Relaxed surfaces of NbNiB2 (Pnma)

Miller indices refer to the conventional cell with roughly a = 6.0 Å, b = 3.1 Å, c = 8.2 Å. A slab's termination, or an adsorbate's site, needn't be the most stable one. Unless it was free, the lattice is the bulk crystal's, which may come from another functional.

A (001) slab (8 B, 4 Nb and 4 Ni atoms), relaxed in RPBE:
16
Lattice="3.145 0 0 0 6.0771 0 0 0 21.6647" pbc="T T F"
B 2.359 2.089 7.478
Ni 2.359 0.056 7.789
Nb 0.786 3.777 7.808
B 0.786 1.455 7.886
B 2.359 4.603 9.4
Ni 0.786 6.062 9.674
Nb 2.359 2.208 9.918
B 0.786 4.061 10.171
B 0.786 1.023 11.494
Nb 2.359 5.246 11.747
Ni 0.786 3.023 11.99
B 2.359 1.564 12.265
B 0.786 4.493 13.779
Nb 0.786 0.738 13.857
Ni 2.359 3.094 13.875
B 2.359 5.128 14.187

A (001) slab with H added as an adsorbate (16 B, 1 H, 8 Nb and 8 Ni atoms), relaxed in RPBE with the first 16 atoms held:
33
Lattice="-6.2901 0 0 -3.145 -6.0771 0 0 0 21.6647" pbc="T T F"
B -7.076 -3.988 6.228
B -3.931 -3.988 6.228
Ni -7.076 -6.022 6.539
Ni -3.931 -6.022 6.539
B -8.649 -4.622 6.636
B -5.504 -4.622 6.636
Nb -5.504 -2.3 6.558
Nb -2.359 -2.3 6.558
B -3.931 -1.474 8.15
B -0.786 -1.474 8.15
Ni -5.504 -0.016 8.424
Ni -2.359 -0.016 8.424
Nb -7.076 -3.869 8.668
Nb -3.931 -3.869 8.668
B -5.504 -2.016 8.921
B -2.359 -2.016 8.921
B -8.656 -5.058 10.25
B -5.497 -5.058 10.25
Nb -3.931 -0.836 10.501
Nb -0.786 -0.832 10.505
Ni -5.533 -3.054 10.732
Ni -2.33 -3.054 10.732
B -7.076 -4.525 10.977
B -3.931 -4.502 11.033
B -5.506 -1.553 12.531
B -2.357 -1.553 12.531
Nb -8.626 -5.306 12.634
Nb -5.526 -5.306 12.634
Ni -3.931 -2.932 12.579
Ni -7.076 -2.966 12.659
B -3.931 -0.931 12.932
B -0.786 -0.915 12.943
H -7.076 -4.281 13.69

A (001) slab with H added as an adsorbate (16 B, 1 H, 8 Nb and 8 Ni atoms), relaxed in RPBE with the first 16 atoms held:
33
Lattice="-6.2901 0 0 -3.145 -6.0771 0 0 0 21.6647" pbc="T T F"
B -7.076 -3.988 6.228
B -3.931 -3.988 6.228
Ni -7.076 -6.022 6.539
Ni -3.931 -6.022 6.539
B -8.649 -4.622 6.636
B -5.504 -4.622 6.636
Nb -5.504 -2.3 6.558
Nb -2.359 -2.3 6.558
B -3.931 -1.474 8.15
B -0.786 -1.474 8.15
Ni -5.504 -0.016 8.424
Ni -2.359 -0.016 8.424
Nb -7.076 -3.869 8.668
Nb -3.931 -3.869 8.668
B -5.504 -2.016 8.921
B -2.359 -2.016 8.921
B -8.649 -5.049 10.246
B -5.504 -5.049 10.246
Nb -3.931 -0.837 10.498
Nb -0.786 -0.825 10.519
Ni -5.497 -3.048 10.731
Ni -2.366 -3.048 10.731
B -7.076 -4.51 11.005
B -3.931 -4.515 11.02
B -5.494 -1.625 12.498
B -2.368 -1.625 12.498
Nb -8.61 -5.356 12.596
Nb -5.543 -5.356 12.596
Ni -7.076 -3.016 12.637
Ni -3.931 -3.022 12.629
B -3.931 -0.985 12.939
B -0.786 -1.012 12.963
H -3.931 -6.063 13.803

A (210) slab (32 B, 16 Nb and 16 Ni atoms), relaxed in RPBE:
64
Lattice="8.243 0 0 0 8.7462 0 0 0 22.4222" pbc="T T F"
Ni 7.281 2.761 7.473
Ni 5.083 7.134 7.473
B 4.782 0.396 7.557
B 7.583 4.769 7.557
B 1.266 0.131 7.802
B 2.856 4.504 7.802
B 5.465 1.943 7.975
Nb 5.206 4.346 8.014
B 6.899 6.317 7.975
Nb 7.158 8.719 8.014
Nb 3.038 2.109 8.085
Nb 1.084 6.482 8.085
B 0.636 1.647 8.366
Ni 1.004 3.831 8.353
B 3.486 6.02 8.366
Ni 3.118 8.204 8.353
Ni 5.028 0.609 9.619
B 4.764 2.709 9.592
Ni 7.337 4.982 9.619
B 7.601 7.082 9.592
B 1.369 2.46 9.872
B 2.753 6.833 9.872
Nb 7.167 2.241 10.062
Nb 5.198 6.614 10.062
Nb 1.11 0.015 10.174
Nb 3.012 4.388 10.174
B 5.5 4.217 10.31
B 6.865 8.59 10.31
B 0.643 3.931 10.607
B 3.478 8.304 10.607
Ni 3.146 1.727 10.699
Ni 0.976 6.1 10.699
Ni 5.097 2.796 11.723
Ni 7.267 7.169 11.723
B 7.6 0.593 11.815
B 4.765 4.966 11.815
B 2.743 0.307 12.112
B 1.378 4.68 12.112
Nb 5.231 0.136 12.248
Nb 7.133 4.509 12.248
Nb 1.076 2.283 12.36
Nb 3.045 6.656 12.36
B 6.874 2.063 12.551
B 5.49 6.437 12.551
B 3.479 1.815 12.83
Ni 3.215 3.915 12.803
B 0.642 6.188 12.83
Ni 0.906 8.288 12.803
Ni 7.239 0.693 14.069
B 7.607 2.877 14.056
Ni 5.125 5.066 14.069
B 4.757 7.25 14.056
Nb 5.205 2.415 14.338
Nb 7.159 6.788 14.338
Nb 3.037 0.178 14.408
B 2.778 2.58 14.447
Nb 1.085 4.551 14.408
B 1.344 6.953 14.447
B 5.387 0.019 14.62
B 6.977 4.393 14.62
Ni 0.962 1.763 14.949
B 3.461 4.128 14.865
Ni 3.16 6.136 14.949
B 0.66 8.501 14.865

A (210) slab with H added as an adsorbate (32 B, 1 H, 16 Nb and 16 Ni atoms), relaxed in RPBE with the first 32 atoms held:
65
Lattice="8.243 0 0 0 8.7462 0 0 0 22.4222" pbc="T T F"
Ni 7.281 2.761 6.223
Ni 5.083 7.134 6.223
B 4.782 0.396 6.307
B 7.583 4.769 6.307
B 1.266 0.131 6.552
B 2.856 4.504 6.552
B 5.465 1.943 6.725
B 6.899 6.317 6.725
Nb 3.038 2.109 6.835
Nb 5.206 4.346 6.764
Nb 1.084 6.482 6.835
Nb 7.158 8.719 6.764
B 0.636 1.647 7.116
Ni 1.004 3.831 7.103
B 3.486 6.02 7.116
Ni 3.118 8.204 7.103
B 4.764 2.709 8.342
B 7.601 7.082 8.342
Ni 5.028 0.609 8.369
Ni 7.337 4.982 8.369
B 1.369 2.46 8.622
B 2.753 6.833 8.622
Nb 7.167 2.241 8.812
Nb 5.198 6.614 8.812
Nb 1.11 0.015 8.924
Nb 3.012 4.388 8.924
B 5.5 4.217 9.06
B 6.865 8.59 9.06
Ni 3.146 1.727 9.449
B 0.643 3.931 9.357
Ni 0.976 6.1 9.449
B 3.478 8.304 9.357
Ni 5.093 2.797 10.469
Ni 7.276 7.176 10.48
B 7.602 0.597 10.564
B 4.766 4.969 10.564
B 2.743 0.308 10.861
B 1.378 4.684 10.859
Nb 5.239 0.136 10.991
Nb 7.133 4.508 11
Nb 1.083 2.287 11.108
Nb 3.042 6.668 11.11
B 6.873 2.066 11.3
B 5.49 6.438 11.301
Ni 3.22 3.926 11.548
B 3.476 1.818 11.576
B 0.64 6.189 11.585
Ni 0.909 8.321 11.592
Ni 7.232 0.69 12.809
B 7.594 2.877 12.805
Ni 5.125 5.066 12.82
B 4.755 7.252 12.805
Nb 5.204 2.419 13.081
Nb 7.149 6.773 13.091
Nb 3.051 0.168 13.154
B 2.778 2.586 13.172
Nb 1.091 4.53 13.156
B 1.34 6.934 13.178
B 5.377 0.031 13.363
B 6.982 4.393 13.375
B 3.466 4.121 13.617
Ni 0.947 1.79 13.733
Ni 3.156 6.13 13.697
B 0.613 8.445 13.658
H 1.345 0.359 14.579

A (210) slab with H added as an adsorbate (32 B, 1 H, 16 Nb and 16 Ni atoms), relaxed in RPBE with the first 32 atoms held:
65
Lattice="8.243 0 0 0 8.7462 0 0 0 22.4222" pbc="T T F"
Ni 7.281 2.761 6.223
Ni 5.083 7.134 6.223
B 4.782 0.396 6.307
B 7.583 4.769 6.307
B 1.266 0.131 6.552
B 2.856 4.504 6.552
B 5.465 1.943 6.725
B 6.899 6.317 6.725
Nb 3.038 2.109 6.835
Nb 5.206 4.346 6.764
Nb 1.084 6.482 6.835
Nb 7.158 8.719 6.764
B 0.636 1.647 7.116
Ni 1.004 3.831 7.103
B 3.486 6.02 7.116
Ni 3.118 8.204 7.103
B 4.764 2.709 8.342
B 7.601 7.082 8.342
Ni 5.028 0.609 8.369
Ni 7.337 4.982 8.369
B 1.369 2.46 8.622
B 2.753 6.833 8.622
Nb 7.167 2.241 8.812
Nb 5.198 6.614 8.812
Nb 1.11 0.015 8.924
Nb 3.012 4.388 8.924
B 5.5 4.217 9.06
B 6.865 8.59 9.06
Ni 3.146 1.727 9.449
B 0.643 3.931 9.357
Ni 0.976 6.1 9.449
B 3.478 8.304 9.357
Ni 5.1 2.795 10.47
Ni 7.267 7.171 10.469
B 7.599 0.592 10.564
B 4.769 4.967 10.563
B 2.743 0.303 10.86
B 1.379 4.679 10.864
Nb 5.232 0.132 11
Nb 7.139 4.506 11.017
Nb 1.076 2.279 11.109
Nb 3.048 6.651 11.114
B 6.871 2.06 11.302
B 5.488 6.441 11.299
Ni 3.215 3.906 11.537
Ni 0.908 8.285 11.548
B 3.476 1.81 11.578
B 0.641 6.183 11.593
Ni 7.24 0.682 12.817
B 7.604 2.848 12.808
Ni 5.113 5.071 12.804
B 4.75 7.249 12.811
Nb 5.195 2.413 13.085
Nb 1.126 4.517 13.15
Nb 7.147 6.84 13.072
Nb 3.04 0.175 13.157
B 2.767 2.583 13.19
B 1.353 6.955 13.176
B 5.388 0.014 13.368
B 6.922 4.32 13.372
B 3.463 4.119 13.61
B 0.668 8.493 13.617
Ni 0.963 1.753 13.7
Ni 3.154 6.135 13.712
H 7.599 5.046 14.243
